Relaxed structures from a DFT study of these cases:
- a parallel bilayer of InSe in AbbA BccB stacking; at -2% biaxial strain, sites lettered from the bottom, anions in capitals
- a parallel bilayer of InSe midway between AbbA BccB and AbbA CaaC stacking; at -2% biaxial strain, sites lettered from the bottom, anions in capitals
- a parallel bilayer of InSe in AbbA AbbA stacking; at -2% biaxial strain, sites lettered from the bottom, anions in capitals
- a parallel bilayer of InSe sliding from AbbA BccB to AbbA CaaC stacking; at -2% biaxial strain, sites lettered from the bottom, anions in capitals
- a parallel bilayer of InSe with its upper layer shifted 1/6 of the cell's long diagonal from AbbA AbbA stacking; at -2% biaxial strain, sites lettered from the bottom, anions in capitals
- a parallel bilayer of InSe with its upper layer shifted 5/12 of the cell's long diagonal from AbbA AbbA stacking; at -2% biaxial strain, sites lettered from the bottom, anions in capitals

They can include metastable forms, forms that only their symmetry keeps from distorting, and reference structures, such as a clean host or a free molecule. Many lattices were held, and may come from another functional.

A free-standing sheet (2 In and 2 Se atoms), relaxed in r2SCAN+rVV10:
4
Lattice="3.3992 -1.9625 0 3.3992 1.9625 0 0 0 20" pbc="T T F"
Se 0 0 7.284
In 2.266 0 8.608
In 2.266 0 11.392
Se 0 0 12.716

A free-standing sheet (4 In and 4 Se atoms), relaxed in r2SCAN+rVV10:
8
Lattice="3.3992 -1.9625 0 3.3992 1.9625 0 0 0 29" pbc="T T F"
Se 0 0 7.132
In 2.266 0 8.456
In 2.266 0 11.24
Se 0 0 12.566
Se 0 0 16.434
In 2.266 0 17.76
In 2.266 0 20.544
Se 0 0 21.868

A free-standing sheet (4 In and 4 Se atoms), relaxed in r2SCAN+rVV10 with the layers' lateral shift held:
8
Lattice="3.3992 -1.9625 0 3.3992 1.9625 0 0 0 29" pbc="T T F"
Se 0.022 0 7.284
In 2.288 0 8.608
In 2.246 0 11.392
Se 6.774 0 12.717
Se 1.156 0 16.283
In 3.417 0 17.608
In 3.379 0 20.392
Se 1.113 0 21.716

A free-standing sheet (4 In and 4 Se atoms), relaxed in r2SCAN+rVV10:
8
Lattice="3.3992 -1.9625 0 3.3992 1.9625 0 0 0 29" pbc="T T F"
Se 0 0 7.484
In 2.266 0 8.808
In 2.266 0 11.592
Se 0 0 12.917
Se 2.266 0 16.084
In 4.532 0 17.408
In 4.532 0 20.191
Se 2.266 0 21.516

A free-standing sheet (4 In and 4 Se atoms), relaxed in r2SCAN+rVV10 with the layers' lateral shift held:
8
Lattice="3.3992 -1.9625 0 3.3992 1.9625 0 0 0 29" pbc="T T F"
Se 6.787 0 7.451
In 2.254 0 8.775
In 2.277 0 11.558
Se 0.012 0 12.883
Se 2.824 0 16.117
In 5.093 0 17.442
In 5.106 0 20.225
Se 2.84 0 21.549

A free-standing sheet (4 In and 4 Se atoms), relaxed in r2SCAN+rVV10 with the layers' lateral shift held:
8
Lattice="3.3992 -1.9625 0 3.3992 1.9625 0 0 0 29" pbc="T T F"
Se 6.795 0 7.423
In 2.262 0 8.747
In 2.271 0 11.531
Se 0.002 0 12.856
Se 3.401 0 16.144
In 5.67 0 17.469
In 5.662 0 20.253
Se 3.396 0 21.577

A free-standing sheet (2 In and 2 Se atoms), relaxed in r2SCAN+rVV10:
4
Lattice="3.3754 -1.9625 0 3.3754 1.9625 0 0 0 20" pbc="T T F"
Se 6.748 0 7.277
In 2.253 0 8.609
In 2.253 0 11.391
Se 6.748 0 12.723

A free-standing sheet (2 In and 2 Se atoms), relaxed in r2SCAN+rVV10:
4
Lattice="3.4229 -1.9625 0 3.4229 1.9625 0 0 0 20" pbc="T T F"
Se 0.003 0 7.291
In 2.279 0 8.608
In 2.279 0 11.392
Se 0.003 0 12.709

A free-standing sheet (2 In and 2 Se atoms), relaxed in rev-vdW-DF2:
4
Lattice="3.4243 -1.977 0 3.4243 1.977 0 0 0 20" pbc="T T F"
Se 0 0 7.259
In 2.283 0 8.602
In 2.283 0 11.398
Se 0 0 12.741

A free-standing sheet (4 In and 4 Se atoms), relaxed in rev-vdW-DF2:
8
Lattice="3.4243 -1.977 0 3.4243 1.977 0 0 0 29" pbc="T T F"
Se 0 0 7.129
In 2.283 0 8.472
In 2.283 0 11.27
Se 0 0 12.617
Se 0 0 16.383
In 2.283 0 17.73
In 2.283 0 20.528
Se 0 0 21.871

A free-standing sheet (4 In and 4 Se atoms), relaxed in rev-vdW-DF2 with the layers' lateral shift held:
8
Lattice="3.4243 -1.977 0 3.4243 1.977 0 0 0 29" pbc="T T F"
Se 0.026 0 7.282
In 2.309 0 8.625
In 2.259 0 11.423
Se 6.82 0 12.769
Se 1.168 0 16.231
In 3.445 0 17.577
In 3.401 0 20.375
Se 1.118 0 21.718

A free-standing sheet (4 In and 4 Se atoms), relaxed in rev-vdW-DF2:
8
Lattice="3.4243 -1.977 0 3.4243 1.977 0 0 0 29" pbc="T T F"
Se 0 0 7.488
In 2.283 0 8.83
In 2.283 0 11.628
Se 0 0 12.974
Se 2.283 0 16.027
In 4.566 0 17.371
In 4.566 0 20.169
Se 2.283 0 21.512

A free-standing sheet (4 In and 4 Se atoms), relaxed in rev-vdW-DF2 with the layers' lateral shift held:
8
Lattice="3.4243 -1.977 0 3.4243 1.977 0 0 0 29" pbc="T T F"
Se 6.835 0 7.449
In 2.269 0 8.792
In 2.297 0 11.591
Se 0.014 0 12.937
Se 2.844 0 16.064
In 5.131 0 17.409
In 5.144 0 20.208
Se 2.862 0 21.551

A free-standing sheet (4 In and 4 Se atoms), relaxed in rev-vdW-DF2 with the layers' lateral shift held:
8
Lattice="3.4243 -1.977 0 3.4243 1.977 0 0 0 29" pbc="T T F"
Se 6.844 0 7.427
In 2.278 0 8.77
In 2.289 0 11.568
Se 0.003 0 12.913
Se 3.427 0 16.087
In 5.713 0 17.432
In 5.703 0 20.23
Se 3.42 0 21.573

A free-standing sheet (2 In and 2 Se atoms), relaxed in rev-vdW-DF2:
4
Lattice="3.4003 -1.977 0 3.4003 1.977 0 0 0 20" pbc="T T F"
Se 6.798 0 7.252
In 2.27 0 8.602
In 2.27 0 11.398
Se 6.798 0 12.748

A free-standing sheet (2 In and 2 Se atoms), relaxed in rev-vdW-DF2:
4
Lattice="3.4483 -1.977 0 3.4483 1.977 0 0 0 20" pbc="T T F"
Se 0.003 0 7.266
In 2.296 0 8.601
In 2.296 0 11.399
Se 0.003 0 12.734

A free-standing sheet (2 In and 2 Se atoms), relaxed in optB86b-vdW:
4
Lattice="3.4134 -1.9708 0 3.4134 1.9708 0 0 0 20" pbc="T T F"
Se 0 0 7.256
In 2.276 0 8.605
In 2.276 0 11.395
Se 0 0 12.744

A free-standing sheet (4 In and 4 Se atoms), relaxed in optB86b-vdW:
8
Lattice="3.4134 -1.9708 0 3.4134 1.9708 0 0 0 29" pbc="T T F"
Se 0 0 7.131
In 2.276 0 8.48
In 2.276 0 11.272
Se 0 0 12.623
Se 0 0 16.377
In 2.276 0 17.728
In 2.276 0 20.52
Se 0 0 21.869

A free-standing sheet (4 In and 4 Se atoms), relaxed in optB86b-vdW with the layers' lateral shift held:
8
Lattice="3.4134 -1.9708 0 3.4134 1.9708 0 0 0 29" pbc="T T F"
Se 0.027 0 7.281
In 2.303 0 8.629
In 2.251 0 11.421
Se 6.797 0 12.773
Se 1.165 0 16.227
In 3.435 0 17.579
In 3.389 0 20.371
Se 1.113 0 21.72

A free-standing sheet (4 In and 4 Se atoms), relaxed in optB86b-vdW:
8
Lattice="3.4134 -1.9708 0 3.4134 1.9708 0 0 0 29" pbc="T T F"
Se 0 0 7.48
In 2.276 0 8.828
In 2.276 0 11.621
Se 0 0 12.973
Se 2.276 0 16.029
In 4.551 0 17.378
In 4.551 0 20.171
Se 2.276 0 21.52

A free-standing sheet (4 In and 4 Se atoms), relaxed in optB86b-vdW with the layers' lateral shift held:
8
Lattice="3.4134 -1.9708 0 3.4134 1.9708 0 0 0 29" pbc="T T F"
Se 6.813 0 7.445
In 2.262 0 8.793
In 2.289 0 11.586
Se 0.014 0 12.937
Se 2.834 0 16.064
In 5.114 0 17.414
In 5.128 0 20.207
Se 2.853 0 21.555

A free-standing sheet (4 In and 4 Se atoms), relaxed in optB86b-vdW with the layers' lateral shift held:
8
Lattice="3.4134 -1.9708 0 3.4134 1.9708 0 0 0 29" pbc="T T F"
Se 6.823 0 7.419
In 2.272 0 8.768
In 2.28 0 11.56
Se 0.003 0 12.911
Se 3.416 0 16.089
In 5.694 0 17.44
In 5.686 0 20.232
Se 3.41 0 21.581

A free-standing sheet (2 In and 2 Se atoms), relaxed in optB86b-vdW:
4
Lattice="3.3896 -1.9708 0 3.3896 1.9708 0 0 0 20" pbc="T T F"
Se 6.776 0 7.249
In 2.263 0 8.605
In 2.263 0 11.395
Se 6.776 0 12.751

A free-standing sheet (2 In and 2 Se atoms), relaxed in optB86b-vdW:
4
Lattice="3.4373 -1.9708 0 3.4373 1.9708 0 0 0 20" pbc="T T F"
Se 0.003 0 7.263
In 2.289 0 8.604
In 2.289 0 11.396
Se 0.003 0 12.737

A free-standing sheet (2 In and 2 Se atoms), relaxed in LDA:
4
Lattice="3.3535 -1.9362 0 3.3535 1.9362 0 0 0 20" pbc="T T F"
Se 0 0 7.306
In 2.236 0 8.632
In 2.236 0 11.368
Se 0 0 12.694

A free-standing sheet (4 In and 4 Se atoms), relaxed in LDA:
8
Lattice="3.3535 -1.9362 0 3.3535 1.9362 0 0 0 28" pbc="T T F"
Se 0 0 6.763
In 2.236 0 8.09
In 2.236 0 10.827
Se 0 0 12.157
Se 0 0 15.843
In 2.236 0 17.173
In 2.236 0 19.91
Se 0 0 21.237

A free-standing sheet (4 In and 4 Se atoms), relaxed in LDA with the layers' lateral shift held:
8
Lattice="3.3535 -1.9362 0 3.3535 1.9362 0 0 0 28" pbc="T T F"
Se 0.018 0 6.909
In 2.253 0 8.235
In 2.22 0 10.973
Se 6.688 0 12.304
Se 1.134 0 15.696
In 3.366 0 17.027
In 3.339 0 19.765
Se 1.103 0 21.091

A free-standing sheet (4 In and 4 Se atoms), relaxed in LDA:
8
Lattice="3.3535 -1.9362 0 3.3535 1.9362 0 0 0 28" pbc="T T F"
Se 0 0 7.146
In 2.236 0 8.472
In 2.236 0 11.21
Se 0 0 12.542
Se 2.236 0 15.459
In 4.471 0 16.789
In 4.471 0 19.527
Se 2.236 0 20.854

A free-standing sheet (4 In and 4 Se atoms), relaxed in LDA with the layers' lateral shift held:
8
Lattice="3.3535 -1.9362 0 3.3535 1.9362 0 0 0 28" pbc="T T F"
Se 6.694 0 7.105
In 2.223 0 8.431
In 2.248 0 11.169
Se 0.013 0 12.5
Se 2.787 0 15.5
In 5.026 0 16.831
In 5.036 0 19.569
Se 2.801 0 20.895

A free-standing sheet (4 In and 4 Se atoms), relaxed in LDA with the layers' lateral shift held:
8
Lattice="3.3535 -1.9362 0 3.3535 1.9362 0 0 0 28" pbc="T T F"
Se 6.702 0 7.079
In 2.231 0 8.405
In 2.242 0 11.143
Se 0.004 0 12.474
Se 3.357 0 15.526
In 5.595 0 16.857
In 5.584 0 19.595
Se 3.349 0 20.921

A free-standing sheet (2 In and 2 Se atoms), relaxed in LDA:
4
Lattice="3.33 -1.9362 0 3.33 1.9362 0 0 0 20" pbc="T T F"
Se 6.657 0 7.298
In 2.223 0 8.633
In 2.223 0 11.367
Se 6.657 0 12.702

A free-standing sheet (2 In and 2 Se atoms), relaxed in LDA:
4
Lattice="3.377 -1.9362 0 3.377 1.9362 0 0 0 20" pbc="T T F"
Se 0.003 0 7.313
In 2.248 0 8.632
In 2.248 0 11.368
Se 0.003 0 12.687

A free-standing sheet (4 In and 4 Se atoms), relaxed in r2SCAN+rVV10 with the layers' lateral shift held:
8
Lattice="3.3992 -1.9625 0 3.3992 1.9625 0 0 0 29" pbc="T T F"
Se 3.397 1.94 7.366
In 2.264 -0.023 8.69
In 2.269 0.02 11.474
Se 3.401 -1.938 12.799
Se 3.401 0.466 16.201
In 5.668 0.47 17.526
In 5.663 0.513 20.31
Se 3.397 0.513 21.634
